Relaxed structures: Pnma SrNbO3(010) on I41/a SrWO4(001)

1 cell of SrNbO3(010) on 1 of SrWO4(001), with [100] along [100]; the film is strained by −4.8% and −4.9% in the plane and +4.3% along its normal. The learned potential PET-MAD placed the film on the substrate, for up to three pairs of terminations. DFT then relaxed up to 6 Å on each side of the interface, with the rest of the substrate held and the rest of the film rigid, and the same atoms of each slab alone.

The interface (6 Nb, 46 O, 13 Sr and 7 W atoms), relaxed in r2SCAN+rVV10:
72
Lattice="5.4062 0 0 0 5.4062 0 0 0 46.08" pbc="T T F"
O 4.549 1.18 6.964
O 0.85 4.234 6.963
Sr 2.697 2.704 7.915
W 5.401 0.002 7.964
O 1.288 0.875 8.882
O 4.111 4.533 8.881
O 4.134 1.89 9.87
O 1.267 3.517 9.871
Sr 2.701 0 10.844
W 5.404 2.703 10.832
O 0.777 1.449 11.831
O 4.627 3.958 11.831
O 3.48 1.431 12.831
O 1.926 3.975 12.831
Sr 0 0 13.819
W 2.703 2.703 13.819
O 1.431 1.926 14.808
O 3.975 3.48 14.808
O 3.975 0.777 15.791
O 1.431 4.629 15.791
W 2.703 0 16.78
Sr 0 2.703 16.78
O 1.926 1.272 17.768
O 3.48 4.134 17.768
O 4.629 1.272 18.752
O 0.777 4.134 18.752
W 0 0 19.741
Sr 2.703 2.703 19.741
O 1.272 0.777 20.729
O 4.134 4.629 20.729
O 4.24 1.881 21.687
O 1.205 3.506 21.752
Sr 2.708 0.046 22.656
W 5.381 2.72 22.777
O 4.576 4.074 23.63
O 1.14 1.731 23.823
O 3.885 1.559 24.385
O 1.869 4.263 24.755
W 2.636 2.676 25.155
Sr 5.369 0.061 25.602
O 3.865 3.473 26.497
O 1.76 1.702 26.559
O 0.082 5.28 28.174
Nb 4.118 3.857 28.347
Nb 1.483 1.256 28.429
O 2.805 5.26 28.658
O 0.105 2.583 28.785
O 2.814 2.575 29.04
Sr 4.161 1.202 30.512
Sr 1.43 3.948 30.503
O 1.352 1.059 30.628
O 4.276 4.082 30.649
O 5.195 2.255 32.648
O 2.498 2.884 32.579
Nb 4.17 3.928 32.643
O 3.124 0.184 32.711
Nb 1.454 1.214 32.658
O 0.424 4.958 32.785
Sr 4.213 1.197 34.737
Sr 1.502 3.915 34.732
O 1.471 1.269 34.758
O 4.152 3.863 34.757
O 3.159 0.204 36.826
O 0.454 4.926 36.806
Nb 1.464 1.218 36.87
O 5.17 2.217 36.888
O 2.467 2.913 36.899
Nb 4.165 3.916 36.869
O 1.472 1.165 38.944
Sr 4.135 1.214 38.934
Sr 1.426 3.936 38.932
O 4.195 3.956 38.943

The strained slab of Pnma SrNbO3(010) alone (6 Nb, 18 O and 6 Sr atoms), relaxed in r2SCAN+rVV10:
30
Lattice="5.4062 0 0 0 5.4062 0 0 0 25.6" pbc="T T F"
O 2.712 5.382 7.06
Nb 3.844 4.248 8.095
Nb 1.521 1.16 8.166
O 2.828 2.618 8.195
O 0.067 5.264 8.163
O 0.14 2.546 8.314
Sr 4.179 1.389 10.085
Sr 1.294 3.906 10.096
O 1.474 1.197 10.22
O 4.071 4.065 10.213
O 5.171 2.343 12.225
O 2.45 2.973 12.235
Nb 4.112 4.011 12.241
O 3.109 0.283 12.346
Nb 1.436 1.29 12.268
O 0.385 5.035 12.303
Sr 4.173 1.289 14.336
Sr 1.462 4.008 14.331
O 1.432 1.362 14.357
O 4.112 3.955 14.357
O 3.119 0.296 16.426
O 0.415 5.019 16.406
Nb 1.424 1.31 16.47
O 5.13 2.309 16.487
O 2.427 3.006 16.499
Nb 4.126 4.008 16.469
O 1.432 1.258 18.544
Sr 4.095 1.306 18.534
Sr 1.386 4.028 18.532
O 4.155 4.049 18.543

The interface (6 Nb, 46 O, 13 Sr and 7 W atoms), relaxed in r2SCAN+rVV10:
72
Lattice="5.4062 0 0 0 5.4062 0 0 0 46.08" pbc="T T F"
O 4.549 1.18 6.663
O 0.85 4.234 6.662
Sr 2.697 2.704 7.614
W 5.401 0.002 7.662
O 1.288 0.875 8.581
O 4.111 4.533 8.579
O 4.134 1.89 9.568
O 1.267 3.517 9.569
Sr 2.701 0 10.542
W 5.404 2.703 10.531
O 0.777 1.449 11.529
O 4.627 3.958 11.53
O 3.48 1.431 12.529
O 1.926 3.975 12.529
Sr 0 0 13.518
W 2.703 2.703 13.518
O 1.431 1.926 14.506
O 3.975 3.48 14.506
O 3.975 0.777 15.49
O 1.431 4.629 15.49
W 2.703 0 16.478
Sr 0 2.703 16.478
O 1.926 1.272 17.467
O 3.48 4.134 17.467
O 4.629 1.272 18.451
O 0.777 4.134 18.451
W 0 0 19.439
Sr 2.703 2.703 19.439
O 1.272 0.777 20.428
O 4.134 4.629 20.428
O 4.139 1.909 21.435
O 1.267 3.497 21.435
W 0.001 2.702 22.412
Sr 2.704 5.405 22.417
O 0.823 1.443 23.395
O 4.581 3.955 23.398
O 1.836 4 24.447
O 3.567 1.396 24.464
Sr 0.003 5.401 25.278
W 2.7 2.703 25.354
O 1.478 1.812 26.348
O 3.906 3.612 26.351
Sr 1.324 1.423 28.816
Sr 3.998 4.07 28.812
O 4.016 1.299 28.881
O 1.24 4.172 28.876
Nb 3.99 1.378 30.897
O 0.261 2.41 30.905
O 2.96 3.061 30.869
Nb 1.279 4.095 30.896
O 2.309 0.362 30.963
O 5.009 5.11 30.996
Sr 1.253 1.375 33.024
O 3.975 1.436 33.024
O 1.3 4.038 33.023
Sr 3.954 4.079 33.022
O 2.31 0.354 35.088
Nb 3.986 1.386 35.102
Nb 1.283 4.083 35.1
O 5.013 5.114 35.063
O 0.259 2.406 35.159
O 2.961 3.062 35.172
O 4 1.337 37.213
O 1.273 4.131 37.212
Sr 4.024 4.087 37.247
Sr 1.327 1.4 37.251
Nb 4.01 1.376 39.216
O 2.877 2.957 39.228
Nb 1.302 4.093 39.213
O 2.422 0.261 39.3
O 0.176 2.508 39.259
O 5.122 5.203 39.313

The strained slab of Pnma SrNbO3(010) alone (6 Nb, 18 O and 6 Sr atoms), relaxed in r2SCAN+rVV10:
30
Lattice="5.4062 0 0 0 5.4062 0 0 0 24" pbc="T T F"
Sr 1.287 1.378 6.759
O 3.979 1.355 6.801
O 1.263 4.105 6.801
Sr 3.993 4.097 6.758
Nb 3.981 1.383 8.833
O 0.269 2.389 8.837
O 2.972 3.075 8.825
Nb 1.278 4.082 8.833
O 2.289 0.369 8.867
O 4.994 5.096 8.876
Sr 1.259 1.373 10.959
O 3.978 1.421 10.958
O 1.291 4.047 10.957
Sr 3.962 4.083 10.956
O 2.312 0.354 13.023
Nb 3.988 1.386 13.038
Nb 1.286 4.083 13.036
O 5.015 5.113 12.999
O 0.262 2.405 13.095
O 2.964 3.062 13.108
O 4.003 1.337 15.149
O 1.276 4.13 15.148
Sr 1.33 1.4 15.186
Sr 4.027 4.086 15.182
Nb 1.305 4.093 17.149
O 2.425 0.261 17.235
Nb 4.012 1.375 17.152
O 0.179 2.507 17.195
O 2.879 2.957 17.164
O 5.125 5.203 17.249
